Relaxed structures from a DFT study of these cases:
- Sn in place of one Ni atom 0.3 Å below the Ni/Si-terminated NiSi(111) surface; axes b < a < c
- Sn in place of one Ni atom 0.5 Å below the Ni/Si-terminated NiSi(111) surface; axes b < a < c
- Sn in place of one Ni atom 1.7 Å below the Ni/Si-terminated NiSi(111) surface; axes b < a < c
- Sn in place of one Ni atom 4.0 Å below the Ni/Si-terminated NiSi(111) surface; axes b < a < c

They can include metastable forms, forms that only their symmetry keeps from distorting, and reference structures, such as a clean host or a free molecule. Many lattices were held, and may come from another functional. Learned potentials proposed many of the starting structures, and made any amorphous part.

A slab (35 Ni, 40 Si and 1 Sn atoms), relaxed in rev-vdW-DF2 with the first 26 atoms held:
76
Lattice="10.154 0 0 -0.47 7.5943 0 0 0 24.3" pbc="T T F"
Si 8.977 0.833 5.5
Si 3.665 4.63 5.5
Ni 1.128 0.699 5.714
Ni 5.97 4.496 5.714
Si 5.958 2.223 5.849
Si 0.646 6.02 5.849
Si 3.379 1.497 5.925
Si 8.221 5.294 5.925
Ni 8.209 3.022 6.06
Ni 2.897 6.819 6.06
Si 0.36 2.887 6.274
Si 5.202 6.684 6.274
Ni 7.278 0.711 7.01
Ni 1.966 4.508 7.01
Ni 4.285 3.147 7.279
Ni 9.127 6.944 7.279
Si 1.049 0.97 8.015
Si 5.891 4.768 8.015
Ni 3.354 0.836 8.229
Ni 8.196 4.633 8.229
Si 5.605 1.635 8.44
Si 8.184 2.361 8.365
Si 0.293 5.432 8.44
Si 2.872 6.158 8.365
Ni 0.281 3.159 8.575
Ni 5.123 6.956 8.575
Si 2.585 3.021 8.772
Si 7.426 6.811 8.766
Ni 9.501 0.858 9.544
Ni 4.19 4.649 9.559
Ni 6.478 3.292 9.814
Ni 1.183 7.095 9.802
Si 3.243 1.142 10.524
Si 8.068 4.928 10.527
Ni 0.24 4.801 10.739
Ni 5.559 1.002 10.77
Si 7.809 1.783 10.937
Si 0.211 2.531 10.88
Si 2.497 5.575 10.941
Si 5.07 6.311 10.9
Ni 2.46 3.304 11.088
Ni 7.303 7.092 11.067
Si 9.62 6.977 11.3
Si 4.78 3.181 11.355
Ni 1.528 1.013 12.031
Ni 6.379 4.793 12.083
Ni 8.671 3.458 12.276
Ni 3.377 7.257 12.276
Si 0.129 5.091 13.046
Si 5.416 1.302 13.096
Ni 7.719 1.127 13.181
Ni 2.428 4.939 13.227
Si 9.975 1.942 13.448
Si 2.386 2.68 13.416
Si 7.224 6.483 13.396
Si 4.666 5.726 13.477
Ni 9.504 7.274 13.589
Ni 4.695 3.454 13.683
Si 1.678 7.126 13.78
Si 7.028 3.297 13.938
Ni 8.548 5.017 14.498
Ni 3.707 1.193 14.583
Ni 0.65 3.613 14.821
Ni 5.518 7.401 14.845
Si 7.649 1.146 15.583
Si 2.185 5.181 15.618
Ni 9.92 1.391 15.715
Ni 4.582 5.193 15.72
Si 9.318 6.728 15.936
Si 1.965 2.13 16.021
Si 4.235 3.008 16.029
Si 8.57 3.323 16.049
Si 6.911 5.897 16
Ni 1.362 7.418 15.971
Si 3.627 7.186 16.265
Sn 6.305 3.773 17.709

A slab (35 Ni, 40 Si and 1 Sn atoms), relaxed in rev-vdW-DF2 with the first 26 atoms held:
76
Lattice="10.154 0 0 -0.47 7.5943 0 0 0 24.3" pbc="T T F"
Si 8.977 0.833 5.5
Si 3.665 4.63 5.5
Ni 1.128 0.699 5.714
Ni 5.97 4.496 5.714
Si 5.958 2.223 5.849
Si 0.646 6.02 5.849
Si 3.379 1.497 5.925
Si 8.221 5.294 5.925
Ni 8.209 3.022 6.06
Ni 2.897 6.819 6.06
Si 0.36 2.887 6.274
Si 5.202 6.684 6.274
Ni 7.278 0.711 7.01
Ni 1.966 4.508 7.01
Ni 4.285 3.147 7.279
Ni 9.127 6.944 7.279
Si 1.049 0.97 8.015
Si 5.891 4.768 8.015
Ni 3.354 0.836 8.229
Ni 8.196 4.633 8.229
Si 5.605 1.635 8.44
Si 8.184 2.361 8.365
Si 0.293 5.432 8.44
Si 2.872 6.158 8.365
Ni 0.281 3.159 8.575
Ni 5.123 6.956 8.575
Si 2.588 3.023 8.767
Si 7.428 6.818 8.777
Ni 9.494 0.862 9.552
Ni 4.198 4.65 9.562
Ni 6.498 3.284 9.811
Ni 1.194 7.095 9.796
Si 3.258 1.141 10.516
Si 8.091 4.929 10.522
Ni 0.26 4.801 10.734
Ni 5.572 1.01 10.765
Si 0.212 2.534 10.876
Si 5.077 6.333 10.877
Si 7.796 1.776 11.03
Si 2.512 5.585 10.958
Ni 2.471 3.308 11.077
Ni 7.327 7.109 11.101
Si 4.788 3.164 11.339
Si 9.639 6.964 11.289
Ni 1.545 1.011 12.013
Ni 6.378 4.806 12.023
Ni 8.673 3.468 12.288
Ni 3.403 7.271 12.285
Si 0.148 5.081 13.047
Si 5.482 1.311 13.111
Ni 2.446 4.936 13.24
Si 10.025 1.935 13.406
Si 2.396 2.675 13.402
Si 4.686 5.71 13.425
Si 7.229 6.482 13.41
Ni 7.788 1.175 13.453
Ni 4.672 3.451 13.646
Ni 9.51 7.25 13.563
Si 1.68 7.119 13.771
Si 6.964 3.379 13.876
Ni 3.713 1.175 14.547
Ni 8.563 4.994 14.511
Ni 0.657 3.587 14.82
Ni 5.489 7.375 14.8
Ni 9.9 1.315 15.629
Si 2.154 5.164 15.638
Ni 4.527 5.167 15.64
Si 8.569 3.169 15.88
Si 6.804 5.684 15.947
Si 9.356 6.652 15.905
Si 7.692 0.758 15.986
Si 1.979 2.117 15.998
Si 4.315 2.96 15.999
Ni 1.359 7.416 15.964
Si 3.61 7.164 16.24
Sn 6.497 2.622 17.63

A slab (35 Ni, 40 Si and 1 Sn atoms), relaxed in rev-vdW-DF2 with the first 26 atoms held:
76
Lattice="10.154 0 0 -0.47 7.5943 0 0 0 24.3" pbc="T T F"
Si 8.977 0.833 5.5
Si 3.665 4.63 5.5
Ni 1.128 0.699 5.714
Ni 5.97 4.496 5.714
Si 5.958 2.223 5.849
Si 0.646 6.02 5.849
Si 3.379 1.497 5.925
Si 8.221 5.294 5.925
Ni 8.209 3.022 6.06
Ni 2.897 6.819 6.06
Si 0.36 2.887 6.274
Si 5.202 6.684 6.274
Ni 7.278 0.711 7.01
Ni 1.966 4.508 7.01
Ni 4.285 3.147 7.279
Ni 9.127 6.944 7.279
Si 1.049 0.97 8.015
Si 5.891 4.768 8.015
Ni 3.354 0.836 8.229
Ni 8.196 4.633 8.229
Si 5.605 1.635 8.44
Si 8.184 2.361 8.365
Si 0.293 5.432 8.44
Si 2.872 6.158 8.365
Ni 0.281 3.159 8.575
Ni 5.123 6.956 8.575
Si 2.587 3.028 8.766
Si 7.429 6.819 8.781
Ni 9.496 0.857 9.557
Ni 4.2 4.653 9.564
Ni 6.5 3.287 9.811
Ni 1.195 7.094 9.798
Si 3.263 1.147 10.508
Si 8.091 4.921 10.526
Ni 0.254 4.793 10.735
Ni 5.573 1.013 10.754
Si 0.22 2.528 10.872
Si 5.074 6.339 10.879
Si 7.801 1.772 11.022
Si 2.507 5.58 10.956
Ni 2.477 3.31 11.079
Ni 7.335 7.099 11.113
Si 4.79 3.172 11.339
Si 9.647 6.959 11.297
Ni 1.559 1.009 12.008
Ni 6.374 4.82 12.03
Ni 8.679 3.459 12.302
Ni 3.395 7.272 12.271
Si 5.477 1.307 13.083
Si 0.151 5.073 13.053
Ni 2.46 4.933 13.254
Ni 7.801 1.186 13.442
Si -0.103 1.911 13.391
Si 2.414 2.668 13.398
Si 4.68 5.731 13.424
Si 7.249 6.476 13.434
Ni 9.521 7.237 13.575
Ni 4.681 3.453 13.658
Si 6.945 3.374 13.841
Si 1.682 7.109 13.764
Ni 3.714 1.156 14.537
Ni 8.566 4.968 14.567
Ni 0.68 3.567 14.792
Ni 5.496 7.402 14.795
Si 8.639 2.996 15.633
Si 2.17 5.164 15.641
Ni 4.541 5.17 15.634
Ni 10.006 1.243 15.655
Si 7.809 0.652 15.931
Si 6.791 5.702 15.934
Si 9.447 6.572 15.937
Si 2.019 2.112 16.006
Si 4.278 2.995 16.009
Ni 1.415 7.402 15.966
Si 3.647 7.132 16.297
Sn 5.73 1.314 17.481

A slab (35 Ni, 40 Si and 1 Sn atoms), relaxed in rev-vdW-DF2 with the first 26 atoms held:
76
Lattice="10.154 0 0 -0.47 7.5943 0 0 0 24.3" pbc="T T F"
Si 8.977 0.833 5.5
Si 3.665 4.63 5.5
Ni 1.128 0.699 5.714
Ni 5.97 4.496 5.714
Si 5.958 2.223 5.849
Si 0.646 6.02 5.849
Si 3.379 1.497 5.925
Si 8.221 5.294 5.925
Ni 8.209 3.022 6.06
Ni 2.897 6.819 6.06
Si 0.36 2.887 6.274
Si 5.202 6.684 6.274
Ni 7.278 0.711 7.01
Ni 1.966 4.508 7.01
Ni 4.285 3.147 7.279
Ni 9.127 6.944 7.279
Si 1.049 0.97 8.015
Si 5.891 4.768 8.015
Ni 3.354 0.836 8.229
Ni 8.196 4.633 8.229
Si 5.605 1.635 8.44
Si 8.184 2.361 8.365
Si 0.293 5.432 8.44
Si 2.872 6.158 8.365
Ni 0.281 3.159 8.575
Ni 5.123 6.956 8.575
Si 2.586 3.021 8.776
Si 7.43 6.82 8.78
Ni 4.197 4.646 9.547
Ni 9.501 0.852 9.557
Ni 6.502 3.291 9.799
Ni 1.164 7.091 9.814
Si 3.229 1.137 10.517
Si 8.097 4.934 10.52
Ni 5.559 1.001 10.727
Ni 0.256 4.805 10.778
Si 0.217 2.525 10.89
Si 2.515 5.582 10.909
Si 5.075 6.325 10.867
Si 7.802 1.767 10.976
Ni 2.475 3.3 11.098
Ni 7.316 7.099 11.107
Si 4.79 3.162 11.299
Si 9.627 6.987 11.366
Ni 6.374 4.803 12.016
Ni 1.533 1.023 12.053
Ni 8.681 3.453 12.281
Ni 3.401 7.26 12.253
Si 5.46 1.283 13.042
Si 0.097 5.062 13.103
Ni 2.404 4.931 13.161
Ni 7.765 1.149 13.338
Si 4.656 5.697 13.412
Si 7.296 6.468 13.409
Si 10.005 1.97 13.465
Si 2.365 2.679 13.455
Ni 4.646 3.441 13.582
Ni 9.541 7.266 13.692
Si 6.985 3.348 13.797
Si 1.703 7.11 13.756
Ni 3.732 1.156 14.521
Ni 8.552 4.947 14.587
Ni 5.452 7.352 14.773
Ni 0.681 3.574 14.966
Si 2.317 5.159 15.493
Si 7.06 1.458 15.654
Ni 4.59 5.149 15.68
Si 6.818 5.9 15.902
Si 4.517 2.919 15.989
Ni 6.674 3.653 16.026
Ni 1.407 7.423 15.956
Si 2.24 2.128 16.075
Sn 9.742 1.076 16.156
Si -0.031 5.661 16.174
Si 3.679 7.187 16.313
Si 8.887 3.76 16.732

A slab (35 Ni, 40 Si and 1 Sn atoms), relaxed in rev-vdW-DF2 with the first 26 atoms held:
76
Lattice="10.154 0 0 -0.47 7.5943 0 0 0 24.3" pbc="T T F"
Si 8.977 0.833 5.5
Si 3.665 4.63 5.5
Ni 1.128 0.699 5.714
Ni 5.97 4.496 5.714
Si 5.958 2.223 5.849
Si 0.646 6.02 5.849
Si 3.379 1.497 5.925
Si 8.221 5.294 5.925
Ni 8.209 3.022 6.06
Ni 2.897 6.819 6.06
Si 0.36 2.887 6.274
Si 5.202 6.684 6.274
Ni 7.278 0.711 7.01
Ni 1.966 4.508 7.01
Ni 4.285 3.147 7.279
Ni 9.127 6.944 7.279
Si 1.049 0.97 8.015
Si 5.891 4.768 8.015
Ni 3.354 0.836 8.229
Ni 8.196 4.633 8.229
Si 5.605 1.635 8.44
Si 8.184 2.361 8.365
Si 0.293 5.432 8.44
Si 2.872 6.158 8.365
Ni 0.281 3.159 8.575
Ni 5.123 6.956 8.575
Si 2.587 3.026 8.77
Si 7.427 6.821 8.779
Ni 9.5 0.848 9.545
Ni 4.201 4.641 9.557
Ni 6.486 3.283 9.834
Ni 1.191 7.097 9.8
Si 3.251 1.141 10.522
Si 8.075 4.935 10.518
Ni 0.247 4.795 10.721
Ni 5.556 1.003 10.752
Si 0.224 2.521 10.872
Si 2.506 5.574 10.932
Si 5.066 6.32 10.893
Si 7.812 1.764 10.972
Ni 2.47 3.308 11.082
Ni 7.326 7.1 11.111
Si 9.647 6.971 11.299
Si 4.775 3.179 11.381
Ni 1.573 1.025 12.048
Ni 6.364 4.821 12.049
Ni 8.673 3.463 12.253
Ni 3.391 7.24 12.265
Si 0.123 5.068 13.034
Si 5.472 1.258 13.068
Ni 2.444 4.943 13.225
Ni 7.797 1.156 13.317
Si 10.03 1.966 13.397
Si 2.423 2.68 13.434
Si 7.239 6.468 13.418
Si 4.661 5.732 13.536
Ni 9.509 7.241 13.568
Ni 4.657 3.435 13.693
Si 6.982 3.343 13.807
Si 1.657 7.124 13.765
Ni 8.588 4.965 14.539
Ni 0.727 3.62 14.824
Ni 5.566 7.419 14.843
Sn 3.97 1.341 15.44
Ni 9.746 1.278 15.529
Si 2.241 5.206 15.543
Si 7.432 1.464 15.676
Ni 4.642 5.228 15.84
Si 9.344 6.658 15.941
Ni 6.812 3.72 16.015
Si 6.933 5.985 15.973
Ni 1.347 7.44 16.006
Si 9.054 3.363 16.292
Si 1.447 2.185 16.443
Si 4.823 3.314 16.912
Si 3.416 6.709 17.025

A slab (35 Ni, 40 Si and 1 Sn atoms), relaxed in rev-vdW-DF2 with the first 26 atoms held:
76
Lattice="10.154 0 0 -0.47 7.5943 0 0 0 24.3" pbc="T T F"
Si 8.977 0.833 5.5
Si 3.665 4.63 5.5
Ni 1.128 0.699 5.714
Ni 5.97 4.496 5.714
Si 5.958 2.223 5.849
Si 0.646 6.02 5.849
Si 3.379 1.497 5.925
Si 8.221 5.294 5.925
Ni 8.209 3.022 6.06
Ni 2.897 6.819 6.06
Si 0.36 2.887 6.274
Si 5.202 6.684 6.274
Ni 7.278 0.711 7.01
Ni 1.966 4.508 7.01
Ni 4.285 3.147 7.279
Ni 9.127 6.944 7.279
Si 1.049 0.97 8.015
Si 5.891 4.768 8.015
Ni 3.354 0.836 8.229
Ni 8.196 4.633 8.229
Si 5.605 1.635 8.44
Si 8.184 2.361 8.365
Si 0.293 5.432 8.44
Si 2.872 6.158 8.365
Ni 0.281 3.159 8.575
Ni 5.123 6.956 8.575
Si 2.582 3.022 8.768
Si 7.425 6.819 8.772
Ni 9.504 0.852 9.548
Ni 4.191 4.639 9.551
Ni 6.481 3.292 9.806
Ni 1.188 7.096 9.813
Si 3.249 1.154 10.516
Si 8.061 4.942 10.52
Ni 0.225 4.796 10.729
Ni 5.565 1.016 10.802
Si 7.809 1.775 10.924
Si 0.215 2.521 10.895
Si 2.483 5.546 10.934
Si 5.049 6.33 10.876
Ni 2.448 3.299 11.086
Ni 7.303 7.094 11.094
Si 4.777 3.176 11.339
Si 9.634 6.98 11.318
Ni 6.352 4.828 12.045
Ni 1.558 1.041 12.065
Ni 3.341 7.247 12.219
Ni 8.67 3.46 12.252
Si 0.141 5.064 13.054
Ni 7.652 1.13 13.172
Si 5.239 1.262 13.205
Ni 2.448 4.937 13.255
Si 2.518 2.644 13.446
Si 7.244 6.475 13.421
Si 9.934 1.945 13.466
Si 4.659 5.796 13.459
Ni 4.684 3.496 13.621
Ni 9.507 7.267 13.597
Si 1.667 7.123 13.745
Si 6.976 3.299 13.769
Ni 8.556 4.947 14.495
Ni 0.684 3.611 14.83
Ni 5.57 7.414 14.862
Si 7.648 1.375 15.525
Ni 9.923 1.381 15.717
Si 2.179 5.208 15.67
Ni 4.544 5.256 15.692
Si 2.068 2.019 15.823
Si 4.264 3.058 15.92
Ni 1.304 7.376 15.916
Ni 6.604 3.583 15.955
Si 6.898 5.832 16.017
Si 9.226 6.723 15.968
Si 3.559 7.308 16.096
Si 8.952 3.423 16.251
Sn 5.771 1.29 17.47

A slab (35 Ni, 40 Si and 1 Sn atoms), relaxed in rev-vdW-DF2 with the first 26 atoms held:
76
Lattice="10.154 0 0 -0.47 7.5943 0 0 0 24.3" pbc="T T F"
Si 8.977 0.833 5.5
Si 3.665 4.63 5.5
Ni 1.128 0.699 5.714
Ni 5.97 4.496 5.714
Si 5.958 2.223 5.849
Si 0.646 6.02 5.849
Si 3.379 1.497 5.925
Si 8.221 5.294 5.925
Ni 8.209 3.022 6.06
Ni 2.897 6.819 6.06
Si 0.36 2.887 6.274
Si 5.202 6.684 6.274
Ni 7.278 0.711 7.01
Ni 1.966 4.508 7.01
Ni 4.285 3.147 7.279
Ni 9.127 6.944 7.279
Si 1.049 0.97 8.015
Si 5.891 4.768 8.015
Ni 3.354 0.836 8.229
Ni 8.196 4.633 8.229
Si 5.605 1.635 8.44
Si 8.184 2.361 8.365
Si 0.293 5.432 8.44
Si 2.872 6.158 8.365
Ni 0.281 3.159 8.575
Ni 5.123 6.956 8.575
Si 2.604 3.035 8.805
Si 7.414 6.854 8.766
Ni 9.515 0.813 9.554
Ni 4.201 4.659 9.574
Ni 6.507 3.308 9.811
Ni 1.183 7.087 9.835
Si 8.043 5.063 10.419
Si 3.262 1.127 10.541
Si 0.496 2.418 10.721
Ni 5.563 0.991 10.777
Si 7.768 1.647 10.816
Ni 0.261 4.772 10.826
Si 5.077 6.313 10.923
Si 2.522 5.593 10.99
Ni 2.556 3.319 11.179
Ni 7.33 7.072 11.194
Si 4.852 3.183 11.352
Si 9.667 6.952 11.392
Ni 1.603 1.004 12.124
Ni 6.415 4.837 12.117
Ni 3.437 7.275 12.319
Sn 8.729 3.468 12.406
Si 5.509 1.283 13.125
Ni 2.56 4.96 13.306
Si 0.346 5.216 13.295
Ni 7.8 1.175 13.381
Si 2.465 2.686 13.509
Si 7.305 6.488 13.535
Ni 4.667 3.499 13.627
Si 4.746 5.805 13.575
Ni 9.561 7.237 13.696
Si 0.072 1.825 13.787
Si 1.806 7.179 13.9
Si 6.832 3.325 14.154
Ni 3.844 1.21 14.659
Ni 8.668 5.003 14.722
Ni 0.83 3.64 15.036
Ni 5.672 7.434 14.98
Si 2.37 5.209 15.739
Si 7.686 1.403 15.79
Ni 4.726 5.198 15.812
Ni 10.061 1.405 15.99
Si 4.594 2.97 16.067
Si 9.442 6.759 16.106
Ni 1.505 7.43 16.096
Si 2.202 2.125 16.157
Si 6.999 5.944 16.16
Ni 6.818 3.65 16.295
Si 3.776 7.214 16.377
Si 9.097 3.427 16.463

A slab (35 Ni, 40 Si and 1 Sn atoms), relaxed in rev-vdW-DF2 with the first 26 atoms held:
76
Lattice="10.154 0 0 -0.47 7.5943 0 0 0 24.3" pbc="T T F"
Si 8.977 0.833 5.5
Si 3.665 4.63 5.5
Ni 1.128 0.699 5.714
Ni 5.97 4.496 5.714
Si 5.958 2.223 5.849
Si 0.646 6.02 5.849
Si 3.379 1.497 5.925
Si 8.221 5.294 5.925
Ni 8.209 3.022 6.06
Ni 2.897 6.819 6.06
Si 0.36 2.887 6.274
Si 5.202 6.684 6.274
Ni 7.278 0.711 7.01
Ni 1.966 4.508 7.01
Ni 4.285 3.147 7.279
Ni 9.127 6.944 7.279
Si 1.049 0.97 8.015
Si 5.891 4.768 8.015
Ni 3.354 0.836 8.229
Ni 8.196 4.633 8.229
Si 5.605 1.635 8.44
Si 8.184 2.361 8.365
Si 0.293 5.432 8.44
Si 2.872 6.158 8.365
Ni 0.281 3.159 8.575
Ni 5.123 6.956 8.575
Si 2.582 3.025 8.779
Si 7.433 6.815 8.781
Ni 9.51 0.85 9.562
Ni 4.192 4.649 9.557
Ni 6.526 3.278 9.834
Ni 1.171 7.087 9.799
Si 3.211 1.144 10.522
Si 8.094 4.87 10.55
Ni 5.547 1.026 10.723
Ni 0.233 4.812 10.754
Si 0.118 2.581 10.947
Si 4.998 6.382 10.857
Si 7.855 1.786 11.022
Si 2.487 5.578 10.963
Ni 2.441 3.307 11.098
Ni 7.31 7.084 11.08
Si 4.765 3.165 11.318
Si 9.615 6.948 11.315
Ni 6.268 4.882 11.917
Ni 1.495 1.016 12.016
Ni 3.353 7.275 12.288
Si 5.414 1.256 13.047
Si 0.122 5.049 13.055
Ni 7.729 1.005 13.231
Ni 2.429 4.939 13.274
Si 9.914 1.947 13.413
Si 2.403 2.64 13.419
Si 4.661 5.736 13.422
Si 7.295 6.366 13.406
Ni 4.6 3.45 13.605
Ni 9.528 7.275 13.596
Sn 7.215 3.408 13.695
Si 1.66 7.141 13.784
Ni 3.768 1.148 14.609
Ni 8.729 5.114 14.719
Ni 0.672 3.595 14.791
Ni 5.582 7.365 14.818
Si 7.711 1.242 15.612
Si 2.131 5.235 15.617
Ni 4.578 5.196 15.656
Ni 9.97 1.405 15.763
Si 2.023 2.146 16.011
Si 4.251 3.049 15.984
Si 6.869 5.776 16.045
Si 9.394 6.793 16.039
Ni 1.428 7.464 15.991
Ni 6.629 3.49 16.192
Si 8.96 3.417 16.291
Si 3.68 7.142 16.361
Si 5.637 1.318 16.824
